Relaxed structures from a DFT study of gaseous Se(SiH3)Cl; name: chloro(silyl)selenium

They can include metastable forms and fragments. An ion may have rearranged or come apart. Learned potentials proposed many of the starting structures.

The neutral form of Se(SiH3)Cl (1 Cl, 3 H, 1 Se and 1 Si atoms, singlet), relaxed in ωB97X-D3(BJ):
6
pbc="F F F"
Se 0.478 0.206 1.677
Si -0.313 0.354 -0.449
H -0.948 1.692 -0.509
H 0.804 0.249 -1.41
H -1.304 -0.716 -0.689
Cl 1.283 -1.785 1.38

The cation of Se(SiH3)Cl (1 Cl, 3 H, 1 Se and 1 Si atoms, charge +1, doublet), relaxed in ωB97X-D3(BJ):
6
pbc="F F F"
Se 0.45 0.233 1.659
Si -0.356 0.35 -0.594
H -0.97 1.687 -0.607
H 0.894 0.196 -1.354
H -1.279 -0.795 -0.628
Cl 1.262 -1.671 1.524

The anion of Se(SiH3)Cl (1 Cl, 3 H, 1 Se and 1 Si atoms, charge -1, doublet), relaxed in ωB97X-D3(BJ):
6
pbc="F F F"
Se 0.447 0.476 1.835
Si -0.254 0.356 -0.274
H -0.959 1.651 -0.583
H 0.829 0.264 -1.287
H -1.263 -0.699 -0.544
Cl 1.199 -2.048 0.853
